Relaxed structures: LaAuSi

The amount of Cu in LaAuSi was varied, by putting it in place of one Au atom in cells of 24 and 12 atoms. In each cell the atoms and the lattice relaxed.

LaAuSi (P63/mmc), relaxed in r2SCAN+SOC:
{"group": "P6_3/mmc", "cell": {"a": 4.344, "c": 8.555}, "sites": [["Au", "2c", "1/3", "2/3", 0.25], ["La", "2a", 0, 0, 0], ["Si", "2d", "1/3", "2/3", 0.75]]}

LaAuSi (P63/mmc), relaxed in HSE06:
{"group": "P6_3/mmc", "cell": {"a": 4.375, "c": 8.427}, "sites": [["Au", "2c", "1/3", "2/3", 0.25], ["La", "2a", 0, 0, 0], ["Si", "2d", "1/3", "2/3", 0.75]]}

Cu substituting for Au in LaAuSi (P63/mmc), 12.5% Cu, relaxed in r2SCAN:
{"group": "P-6m2", "cell": {"a": 8.685, "c": 8.525}, "sites": [["Au", "1f", "2/3", "1/3", 0.5], ["Au", "3j", 0.0019, 0.501, 0], ["Au", "3k", 0.1671, 0.3341, 0.5], ["Cu", "1a", 0, 0, 0], ["La", "2h", "1/3", "2/3", 0.2458], ["La", "6n", 0.332, 0.166, 0.2487], ["Si", "1b", 0, 0, 0.5], ["Si", "1e", "2/3", "1/3", 0], ["Si", "3j", 0.1606, 0.3212, 0], ["Si", "3k", 0.0002, 0.5001, 0.5]]}

Cu substituting for Au in LaAuSi (P63/mmc), 12.5% Cu, relaxed in PBEsol:
{"group": "P-6m2", "cell": {"a": 8.621, "c": 8.358}, "sites": [["Au", "1e", "2/3", "1/3", 0], ["Au", "3j", 0.1671, 0.3341, 0], ["Au", "3k", 0.0021, 0.501, 0.5], ["Cu", "1b", 0, 0, 0.5], ["La", "2h", "1/3", "2/3", 0.254], ["La", "6n", 0.332, 0.166, 0.2513], ["Si", "1a", 0, 0, 0], ["Si", "1f", "2/3", "1/3", 0.5], ["Si", "3j", 0, 0.5, 0], ["Si", "3k", 0.1607, 0.3213, 0.5]]}

Cu substituting for Au in LaAuSi (P63/mmc), 12.5% Cu, relaxed in r2SCAN+SOC:
{"group": "P-6m2", "cell": {"a": 8.648, "c": 8.559}, "sites": [["Au", "1a", 0, 0, 0], ["Au", "3j", 0.5004, 0.0008, 0], ["Au", "3k", 0.335, 0.1675, 0.5], ["Cu", "1d", "1/3", "2/3", 0.5], ["La", "2i", "2/3", "1/3", 0.2542], ["La", "6n", 0.1672, 0.3345, 0.2513], ["Si", "1b", 0, 0, 0.5], ["Si", "1c", "1/3", "2/3", 0], ["Si", "3j", 0.3335, 0.1668, 0], ["Si", "3k", 0.0114, 0.5057, 0.5]]}

Cu substituting for Au in LaAuSi (P63/mmc), 12.5% Cu, relaxed in HSE06:
{"group": "P-6m2", "cell": {"a": 8.749, "c": 8.347}, "sites": [["Au", "1f", "2/3", "1/3", 0.5], ["Au", "3j", 0.0014, 0.5007, 0], ["Au", "3k", 0.167, 0.334, 0.5], ["Cu", "1a", 0, 0, 0], ["La", "2h", "1/3", "2/3", 0.2472], ["La", "6n", 0.3322, 0.1661, 0.2493], ["Si", "1b", 0, 0, 0.5], ["Si", "1e", "2/3", "1/3", 0], ["Si", "3j", 0.1619, 0.3238, 0], ["Si", "3k", 0.0001, 0.5001, 0.5]]}

Cu substituting for Au in LaAuSi (P63/mmc), 25% Cu, relaxed in r2SCAN:
12
Lattice="4.3292 0 0 -2.1646 3.7492 0 0 0 17.006" pbc="T T T"
La 0 0 0.076
Si 2.165 1.25 2.126
Cu 0 2.499 2.126
La 0 0 4.176
Si 0 2.499 6.295
Au 2.165 1.25 6.359
La 0 0 8.48
Si 2.165 1.25 10.629
Au 0 2.499 10.629
La 0 0 12.777
Au 2.165 1.25 14.898
Si 0 2.499 14.963

Cu substituting for Au in LaAuSi (P63/mmc), 25% Cu, relaxed in PBEsol:
12
Lattice="4.2992 0 0 -2.1496 3.7232 0 0 0 16.6522" pbc="T T T"
La 0 0 0.081
Si 2.15 1.241 2.082
Cu 0 2.482 2.082
La 0 0 4.082
Au 2.15 1.241 6.218
Si 0 2.482 6.158
La 0 0 8.3
Si 2.15 1.241 10.408
Au 0 2.482 10.408
La 0 0 12.516
Au 2.15 1.241 14.597
Si 0 2.482 14.657

Cu substituting for Au in LaAuSi (P63/mmc), 25% Cu, relaxed in r2SCAN+SOC:
12
Lattice="4.3129 0 0 -2.1564 3.7351 0 0 0 17.067" pbc="T T T"
La 0 0 0.076
Si 2.156 1.245 2.133
Cu 0 2.49 2.133
La 0 0 4.19
Si 0 2.49 6.317
Au 2.156 1.245 6.383
La 0 0 8.513
Si 2.156 1.245 10.667
Au 0 2.49 10.667
La 0 0 12.821
Au 2.156 1.245 14.95
Si 0 2.49 15.017

Cu substituting for Au in LaAuSi (P63/mmc), 25% Cu, relaxed in HSE06:
12
Lattice="4.3593 0 0 -2.1796 3.7753 0 0 0 16.6869" pbc="T T T"
La 0 0 0.063
Si 2.18 1.258 2.086
Cu 0 2.517 2.086
La 0 0 4.109
Au 2.18 1.258 6.225
Si 0 2.517 6.188
La 0 0 8.314
Si 2.18 1.258 10.429
Au 0 2.517 10.429
La 0 0 12.545
Au 2.18 1.258 14.634
Si 0 2.517 14.671
